Relaxed structures: P-3m1 Cs2PtC2(11-20) on P63mc ZnO(10-10)

1 cell of Cs2PtC2(11-20) on 3 of ZnO(10-10), with [0001] along [0001]; the film is strained by +0.1% and −0.7% in the plane and −0.1% along its normal. The learned potential PET-MAD placed the film on the substrate, for up to three pairs of terminations. DFT then relaxed up to 6 Å on each side of the interface, with the rest of the substrate held and the rest of the film rigid, and the same atoms of each slab alone.

The interface (16 C, 16 Cs, 48 O, 8 Pt and 48 Zn atoms), relaxed in r2SCAN+rVV10:
136
Lattice="0 5.2019 0 -9.6961 0 0 0 0 56" pbc="T T F"
O -8.083 3.217 6.602
O -4.851 3.217 6.602
O -1.619 3.217 6.602
Zn -8.087 5.027 6.925
Zn -4.855 5.027 6.925
Zn -1.623 5.027 6.925
Zn -6.467 2.608 7.403
Zn -3.235 2.608 7.403
Zn -0.003 2.608 7.403
O -6.471 0.644 7.53
O -3.239 0.644 7.53
O -0.007 0.644 7.53
O -6.465 3.235 9.36
O -3.233 3.235 9.36
O -0.001 3.235 9.36
Zn -6.465 5.194 9.433
Zn -3.233 5.194 9.433
Zn -0.001 5.194 9.433
O -8.081 0.644 10.309
O -4.849 0.644 10.309
O -1.617 0.644 10.309
Zn -8.081 2.624 10.277
Zn -4.849 2.624 10.277
Zn -1.617 2.624 10.277
Zn -8.08 0.002 12.163
Zn -4.848 0.002 12.163
Zn -1.616 0.002 12.163
O -8.08 3.228 12.163
O -4.848 3.228 12.163
O -1.616 3.228 12.163
O -6.464 0.627 13.096
O -3.232 0.627 13.096
O 0 0.627 13.096
Zn -6.464 2.603 13.096
Zn -3.232 2.603 13.096
Zn 0 2.603 13.096
Zn -6.464 0.002 14.962
Zn -3.232 0.002 14.962
Zn 0 0.002 14.962
O -6.464 3.228 14.962
O -3.232 3.228 14.962
O 0 3.228 14.962
O -8.08 0.627 15.895
O -4.848 0.627 15.895
O -1.616 0.627 15.895
Zn -8.08 2.603 15.895
Zn -4.848 2.603 15.895
Zn -1.616 2.603 15.895
Zn -8.08 0.002 17.761
Zn -4.848 0.002 17.761
Zn -1.616 0.002 17.761
O -8.08 3.228 17.761
O -4.848 3.228 17.761
O -1.616 3.228 17.761
O -6.464 0.627 18.694
O -3.232 0.627 18.694
O 0 0.627 18.694
Zn -6.464 2.603 18.694
Zn -3.232 2.603 18.694
Zn 0 2.603 18.694
Zn -6.464 0.002 20.56
Zn -3.232 0.002 20.56
Zn 0 0.002 20.56
O -6.464 3.228 20.56
O -3.232 3.228 20.56
O 0 3.228 20.56
O -8.08 0.627 21.493
O -4.848 0.627 21.493
O -1.616 0.627 21.493
Zn -8.08 2.603 21.493
Zn -4.848 2.603 21.493
Zn -1.616 2.603 21.493
Zn -8.085 5.175 23.328
Zn -4.82 0.009 23.363
Zn -1.639 0.012 23.37
O -8.08 3.198 23.407
O -4.851 3.235 23.351
O -1.611 3.235 23.354
O -6.479 0.62 24.233
O -9.679 0.614 24.251
O -3.234 0.627 24.297
Zn -6.42 2.583 24.282
Zn -3.23 2.582 24.257
Zn -0.043 2.576 24.285
O -3.247 3.273 26.083
Zn -6.467 5.16 26.074
Zn -0.001 5.161 26.114
O -6.4 3.177 26.245
O -0.046 3.185 26.24
Zn -3.232 0.03 26.275
Zn -8.073 2.367 26.64
O -1.551 0.66 26.944
O -4.929 0.592 26.981
O -8.069 0.541 27.073
Zn -4.689 2.451 27.081
Zn -1.764 2.538 27.086
Cs -6.327 4.606 29.339
Pt -3.209 2.626 29.38
Cs -0.106 0.628 29.49
C -3.229 0.655 29.489
C -3.192 4.593 29.47
C -8.039 0.619 32.289
Cs -4.826 1.243 32.324
Pt -8.039 2.586 32.27
Cs -1.585 3.892 32.339
C -8.033 4.553 32.284
C -3.135 0.609 35.107
Cs -9.633 1.129 35.108
Pt -3.201 2.583 35.108
Cs -6.45 4.01 35.108
C -3.261 4.553 35.109
C -7.983 0.609 37.924
Cs -4.785 1.129 37.925
Pt -8.049 2.583 37.925
Cs -1.602 4.01 37.925
C -8.109 4.553 37.926
C -3.135 0.609 40.741
Cs -9.633 1.129 40.742
Pt -3.201 2.583 40.742
Cs -6.45 4.01 40.742
C -3.261 4.553 40.743
C -7.983 0.609 43.558
Cs -4.785 1.129 43.559
Pt -8.049 2.583 43.559
Cs -1.602 4.01 43.559
C -8.109 4.553 43.56
Cs -0.028 1.117 46.243
Cs -6.386 4.042 46.251
C -3.226 0.625 46.606
Pt -3.208 2.595 46.632
C -3.191 4.561 46.607
C -8.084 0.591 48.888
Pt -8.066 2.562 48.887
C -8.037 4.528 48.891
Cs -5.083 0.861 49.346
Cs -1.33 4.314 49.353

The strained slab of P-3m1 Cs2PtC2(11-20) alone (16 C, 16 Cs and 8 Pt atoms), relaxed in r2SCAN+rVV10:
40
Lattice="0 5.2019 0 -9.6961 0 0 0 0 33.6" pbc="T T F"
Cs -0.248 0.957 6.854
Cs -6.186 4.24 6.851
C -3.25 0.614 7.177
Pt -3.219 2.583 7.196
C -3.187 4.551 7.177
C -8.072 0.637 9.57
Pt -8.061 2.603 9.565
C -8.049 4.57 9.571
Cs -4.853 1.157 9.861
Cs -1.575 4.03 9.857
C -3.143 0.624 12.574
Cs -9.641 1.144 12.575
Pt -3.209 2.598 12.575
Cs -6.458 4.025 12.575
C -3.269 4.568 12.576
C -7.991 0.624 15.391
Cs -4.793 1.144 15.392
Pt -8.057 2.598 15.392
Cs -1.61 4.025 15.392
C -8.117 4.568 15.393
C -3.143 0.624 18.208
Cs -9.641 1.144 18.209
Pt -3.209 2.598 18.209
Cs -6.458 4.025 18.209
C -3.269 4.568 18.21
C -7.991 0.624 21.025
Cs -4.793 1.144 21.026
Pt -8.057 2.598 21.026
Cs -1.61 4.025 21.026
C -8.117 4.568 21.026
Cs -0.036 1.132 23.709
Cs -6.394 4.056 23.717
C -3.234 0.64 24.073
Pt -3.216 2.61 24.099
C -3.199 4.576 24.074
C -8.092 0.606 26.355
Pt -8.074 2.577 26.354
C -8.045 4.543 26.357
Cs -5.091 0.875 26.812
Cs -1.339 4.329 26.82
